Relaxed crystal structures

Cd3ZnS4 (P-43m), relaxed in r2SCANh:
{"group": "P-43m", "cell": {"a": 5.746}, "sites": [["Cd", "3c", 0, 0.5, 0.5], ["Zn", "1a", 0, 0, 0], ["S", "4e", 0.2368, 0.2368, 0.2368]]}

Mg3ZnS4 (Pmn21), relaxed in r2SCANh:
{"group": "Pmn2_1", "cell": {"a": 7.943, "b": 6.882, "c": 6.402}, "sites": [["Mg", "4b", 0.2488, 0.3315, 0], ["Mg", "2a", 0, 0.1621, 0.4989], ["Zn", "2a", 0, 0.8314, 0.0016], ["S", "2a", 0, 0.8296, 0.3678], ["S", "2a", 0, 0.1541, 0.8822], ["S", "4b", 0.2567, 0.3297, 0.3831]]}

Na3SbS4 (P-421c), relaxed in r2SCANh:
{"group": "P-42_1c", "cell": {"a": 7.125, "c": 7.335}, "sites": [["Na", "4d", 0, 0.5, 0.0782], ["Na", "2b", 0, 0, 0.5], ["Sb", "2a", 0, 0, 0], ["S", "8e", 0.2099, 0.1698, 0.1803]]}

Na3TaS4 (P-421c), relaxed in r2SCANh:
{"group": "P-42_1c", "cell": {"a": 7.083, "c": 7.373}, "sites": [["Na", "4d", 0, 0.5, 0.0879], ["Na", "2b", 0, 0, 0.5], ["Ta", "2a", 0, 0, 0], ["S", "8e", 0.2142, 0.1562, 0.1742]]}

K3TaS4 (Pnma), relaxed in r2SCANh:
{"group": "Pnma", "cell": {"a": 9.301, "b": 10.76, "c": 9.454}, "sites": [["K", "8d", 0.0575, 0.0444, 0.2127], ["K", "4c", 0.8656, 0.25, 0.5787], ["Ta", "4c", 0.2865, 0.25, 0.487], ["S", "8d", 0.1672, 0.0756, 0.5522], ["S", "4c", 0.5093, 0.25, 0.5859], ["S", "4c", 0.3089, 0.25, 0.248]]}

CaMg3S4 (Pmn21), relaxed in r2SCANh:
{"group": "Pmn2_1", "cell": {"a": 8.361, "b": 7.214, "c": 6.477}, "sites": [["Mg", "4b", 0.2523, 0.3367, 0], ["Mg", "2a", 0, 0.1778, 0.5025], ["Ca", "2a", 0, 0.8366, 0.9884], ["S", "2a", 0, 0.842, 0.4173], ["S", "2a", 0, 0.198, 0.8794], ["S", "4b", 0.2328, 0.3444, 0.3765]]}

BaMg3S4 (I-42m), relaxed in r2SCANh:
{"group": "I-42m", "cell": {"a": 6.673, "c": 8.631}, "sites": [["Mg", "2a", 0, 0, 0], ["Mg", "4d", 0, 0.5, 0.25], ["Ba", "2b", 0, 0, 0.5], ["S", "8i", 0.209, 0.209, 0.1636]]}

Mg3ZnS4 (I-42m), relaxed in r2SCANh:
{"group": "I-42m", "cell": {"a": 5.596, "c": 11.176}, "sites": [["Zn", "2a", 0, 0, 0], ["Mg", "2b", 0, 0, 0.5], ["Mg", "4d", 0, 0.5, 0.25], ["S", "8i", 0.2425, 0.2425, 0.122]]}

Mg3ZnS4 (P63mc), relaxed in r2SCANh:
{"group": "P6_3mc", "cell": {"a": 7.944, "c": 6.404}, "sites": [["Zn", "2b", "1/3", "2/3", 0], ["Mg", "6c", 0.8317, 0.1683, 0.9993], ["S", "2b", "1/3", "2/3", 0.366], ["S", "6c", 0.8291, 0.1709, 0.3824]]}

Cs3TaS4 (Pnma), relaxed in r2SCANh:
{"group": "Pnma", "cell": {"a": 10, "b": 11.683, "c": 10.051}, "sites": [["Cs", "8d", 0.0477, 0.0402, 0.2099], ["Cs", "4c", 0.8522, 0.25, 0.5839], ["Ta", "4c", 0.2781, 0.25, 0.4836], ["S", "8d", 0.1688, 0.0891, 0.5482], ["S", "4c", 0.4882, 0.25, 0.5712], ["S", "4c", 0.2932, 0.25, 0.2581]]}

Mg3ZnS4 (P2/m), relaxed in r2SCANh:
{"group": "P2/m", "cell": {"a": 6.427, "b": 3.705, "c": 12.292, "beta": 98.17}, "sites": [["Zn", "2m", 0.2267, 0, 0.0466], ["Mg", "2m", 0.6065, 0, 0.2571], ["Mg", "2n", 0.0974, 0.5, 0.2516], ["Mg", "1c", 0, 0, 0.5], ["Mg", "1h", 0.5, 0.5, 0.5], ["S", "2m", 0.9025, 0, 0.1355], ["S", "2n", 0.3953, 0.5, 0.1328], ["S", "2m", 0.3002, 0, 0.3767], ["S", "2n", 0.8004, 0.5, 0.3779]]}

Mg3ZnS4 (Cmmm), relaxed in r2SCANh:
{"group": "Cmmm", "cell": {"a": 10.343, "b": 7.292, "c": 3.653}, "sites": [["Zn", "2a", 0, 0, 0], ["Mg", "2b", 0.5, 0, 0], ["Mg", "4f", 0.25, 0.25, 0.5], ["S", "4g", 0.2492, 0, 0], ["S", "4j", 0, 0.2443, 0.5]]}
